Relaxed structures from a DFT study of the aqueous equilibrium [Mn(H2O)6]²⁺ + C2H3O2⁻ ⇌ [Mn(C2H3O2)(H2O)4]⁺ + 2 H2O; ligand, in any protonation state: acetate

They can include metastable forms and fragments. Learned potentials proposed many of the starting structures.

A dissolved species (2 C, 13 H, 1 Mn and 7 O atoms, charge +1, sextet), relaxed in B3LYP-D4 in a continuum of water:
23
pbc="F F F"
Mn 0.252 -0.737 0.183
O -0.699 0.923 -0.721
C -0.951 2.089 -0.26
C -1.638 3.056 -1.2
O -0.658 2.455 0.909
H -2.593 2.622 -1.534
H -1.82 4.026 -0.721
H -1.013 3.196 -2.096
O 0.486 0.403 2.074
O 0.07 -2.017 -1.639
O 2.234 -0.08 -0.637
O 1.25 -2.449 1.211
O -1.713 -1.55 0.873
H 1.399 0.591 2.339
H 0.096 1.277 1.762
H 0.885 -2.178 -2.141
H -0.344 -2.889 -1.532
H 2.344 0.881 -0.725
H 3.024 -0.385 -0.162
H 1.745 -3.069 0.653
H 1.842 -2.24 1.952
H -2.466 -1.441 0.27
H -1.732 -2.483 1.142

A dissolved species (2 C, 11 H, 1 Mn and 6 O atoms, charge +1, sextet), relaxed in B3LYP-D4 in a continuum of water:
20
pbc="F F F"
Mn -0.409 -0.329 -0.337
O 0.175 0.881 1.436
C 1.406 0.841 1.11
C 2.425 1.555 1.956
O 1.754 0.217 0.06
H 3.446 1.238 1.708
H 2.333 2.638 1.77
H 2.22 1.384 3.023
O -0.731 1.503 -1.56
O -0.267 -2.221 0.815
O -2.591 -0.485 -0.154
O 0.007 -1.478 -2.163
H -1.06 2.285 -1.087
H -0.739 -1.662 -2.757
H -0.655 -2.221 1.705
H -3.151 -0.034 -0.807
H -1.294 1.423 -2.346
H -0.599 -3.028 0.389
H -2.988 -1.362 -0.025
H 0.717 -1.144 -2.736

A dissolved species (2 C, 13 H, 1 Mn and 7 O atoms, charge +1, sextet), relaxed in B3LYP-D4 in a continuum of water:
23
pbc="F F F"
Mn -0.427 0.559 0.516
O 0.436 0.017 -1.356
C 1.036 -1.087 -1.593
C 1.552 -1.299 -2.998
O 1.192 -1.983 -0.719
H 2.144 -0.427 -3.315
H 2.157 -2.212 -3.072
H 0.692 -1.377 -3.683
O 0.485 2.578 0.62
O 1.448 -0.266 1.471
O -1.244 -1.547 0.592
O -1.437 0.909 2.464
O -2.172 1.458 -0.512
H 1.21 2.704 1.253
H -0.101 3.343 0.74
H 1.581 -1.053 0.896
H 1.357 -0.609 2.374
H -1.413 -1.922 1.47
H -0.467 -2.034 0.237
H -1.02 1.548 3.065
H -1.625 0.127 3.009
H -2.357 1.138 -1.41
H -3.025 1.434 -0.048

A dissolved species (2 C, 13 H, 1 Mn and 7 O atoms, charge +1, sextet), relaxed in B3LYP-D4 in a continuum of water:
23
pbc="F F F"
Mn -0.441 0.502 0.537
O 0.397 0.01 -1.363
C 1.018 -1.074 -1.629
C 1.491 -1.274 -3.051
O 1.221 -1.977 -0.769
H 1.78 -0.318 -3.507
H 2.321 -1.991 -3.097
H 0.649 -1.684 -3.634
O 0.396 2.553 0.64
O 1.471 -0.292 1.433
O -1.207 -1.625 0.595
O -1.417 0.799 2.51
O -2.279 1.27 -0.436
H 1.166 2.687 1.217
H -0.21 3.284 0.843
H 1.606 -1.065 0.837
H 1.405 -0.657 2.329
H -1.342 -2.012 1.474
H -0.428 -2.088 0.214
H -0.98 1.406 3.13
H -1.62 0.003 3.027
H -2.805 1.932 0.041
H -2.192 1.611 -1.341

A dissolved species (2 C, 15 H, 1 Mn and 8 O atoms, charge +1, sextet), relaxed in B3LYP-D4 in a continuum of water:
26
pbc="F F F"
Mn 0.103 -0.338 0.613
O 0.105 0.646 -1.251
C -0.649 1.544 -1.759
C -0.348 1.951 -3.186
O -1.6 2.09 -1.142
H -0.379 1.062 -3.834
H 0.675 2.356 -3.238
H -1.06 2.702 -3.552
O -1.774 -1.621 0.123
O -1.711 1.014 1.261
O 2.44 -0.367 0.566
O 0.866 1.431 1.929
O 0.157 -1.542 2.477
O 0.739 -2.336 -0.588
H -1.431 -2.493 -0.135
H -2.419 -1.789 0.827
H -2.547 0.539 1.385
H -1.795 1.487 0.38
H 2.821 -0.802 -0.213
H 2.85 0.512 0.59
H 1.502 1.247 2.638
H 0.068 1.763 2.37
H 1.003 -1.577 2.953
H -0.138 -2.464 2.406
H 1.422 -2.869 -0.15
H 1.1 -2.147 -1.469

A dissolved species (2 C, 9 H, 1 Mn and 5 O atoms, charge +1, sextet), relaxed in B3LYP-D4 in a continuum of water:
17
pbc="F F F"
Mn 0.525 0.531 0.187
O -1.134 -0.013 -1.132
C -1.384 -1.056 -0.441
C -2.484 -1.991 -0.854
O -0.67 -1.297 0.583
H -3.345 -1.425 -1.236
H -2.107 -2.622 -1.677
H -2.785 -2.641 -0.023
O 0.327 1.378 2.143
O 0.961 2.42 -0.755
O 2.422 -0.407 -0.128
H 0.238 0.779 2.903
H 0.927 2.087 2.428
H 0.872 2.488 -1.72
H 1.787 2.881 -0.532
H 2.616 -1.236 0.339
H 3.236 0.124 -0.085

A dissolved species with 12 outer waters (2 C, 37 H, 1 Mn and 19 O atoms, charge +1, sextet), relaxed in B3LYP-D4 in a continuum of water:
59
pbc="F F F"
Mn 0.214 0.772 -0.445
O 1.006 0.245 -2.4
C 1.738 -0.761 -2.645
C 2.128 -1.057 -4.072
O 2.142 -1.542 -1.727
H 1.848 -0.239 -4.748
H 3.211 -1.245 -4.131
H 1.618 -1.981 -4.389
O 0.884 2.872 -0.568
O 2.269 0.133 0.427
O -0.256 -1.463 -0.253
O -0.524 0.97 1.653
O -1.676 1.455 -1.287
H 1.744 2.973 -0.106
H 0.267 3.473 -0.076
H 2.493 -0.504 -0.291
H 2.285 -0.418 1.249
H -0.288 -1.695 0.708
H 0.585 -1.825 -0.605
H 0.019 1.607 2.182
H -0.489 0.1 2.114
H -2.288 0.819 -1.736
H -2.205 1.883 -0.567
O -2.766 2.468 0.982
H -2.171 1.824 1.422
H -3.695 2.165 1.14
O 3.087 2.624 1.081
H 3.039 1.669 0.835
H 4.022 2.875 1.067
O -0.25 -1.628 2.457
H -0.716 -2.219 3.066
H 0.72 -1.72 2.642
O 3.481 -3.79 1.347
H 4.322 -4.09 1.724
H 3.646 -3.712 0.371
O 0.97 2.926 2.813
H 1.182 2.979 3.757
H 1.832 2.881 2.337
O -2.261 -2.605 -1.741
H -2.801 -3.167 -1.166
H -1.546 -2.247 -1.16
O -5.352 1.634 1.228
H -5.49 0.998 1.946
H -5.516 1.123 0.395
O 2.43 -1.605 2.529
H 2.96 -1.367 3.305
H 2.866 -2.405 2.126
O 3.877 -3.535 -1.353
H 3.237 -2.826 -1.624
H 3.601 -4.328 -1.837
O -3.421 -0.284 -2.442
H -3.478 -0.237 -3.409
H -3.05 -1.184 -2.233
O -5.77 0.344 -1.148
H -4.942 0.077 -1.617
H -6.295 -0.468 -1.078
O -0.717 4.379 1.066
H -1.55 3.86 1.064
H -0.207 4.014 1.82

A dissolved species with 12 outer waters (2 C, 35 H, 1 Mn and 18 O atoms, charge +1, sextet), relaxed in B3LYP-D4 in a continuum of water:
56
pbc="F F F"
Mn 0.2 0.36 0.293
O 0.889 1.1 2.39
C 2.078 1.256 1.96
C 3.174 1.65 2.907
O 2.323 1.038 0.734
H 4.063 2.003 2.369
H 2.815 2.416 3.609
H 3.448 0.76 3.499
O -0.27 2.402 -0.366
O 0.698 -1.699 1.006
O -1.911 0.03 0.791
O 0.313 -0.286 -1.784
H -0.796 2.992 0.232
H -0.309 -1.017 -2.014
H 0.534 -1.713 1.982
H -2.49 0.13 -0.006
H -0.733 2.39 -1.235
H 0.111 -2.398 0.62
H -2.157 -0.842 1.203
H 1.214 -0.524 -2.142
O -1.326 2.932 -5.256
H -0.599 3.564 -5.376
H -1.223 2.304 -5.989
O 2.776 -0.779 -2.694
H 2.909 -1.679 -3.028
H 3.368 -0.706 -1.897
O -1.354 1.735 -2.778
H -0.661 1.043 -2.732
H -1.307 2.142 -3.676
O 0.378 -1.292 3.685
H 0.53 -0.352 3.444
H -0.542 -1.326 3.988
O -1.034 -3.494 -0.061
H -1.333 -3.08 -0.91
H -0.82 -4.418 -0.258
O -1.744 -2.037 -2.226
H -2.422 -1.338 -2.059
H -1.939 -2.404 -3.101
O 4.257 -0.522 -0.426
H 4.018 -1.371 0.015
H 3.681 0.134 0.03
O 3.253 -2.774 0.839
H 2.33 -2.425 0.882
H 3.198 -3.557 0.271
O -2.61 -2.347 1.862
H -2.086 -2.916 1.25
H -2.207 -2.476 2.734
O -1.64 3.964 1.392
H -1.8 3.242 2.05
H -2.521 4.23 1.086
O -1.807 1.753 3.005
H -2.026 1.153 2.258
H -0.838 1.65 3.073
O -3.215 0.178 -1.591
H -2.688 0.839 -2.11
H -4.15 0.384 -1.742
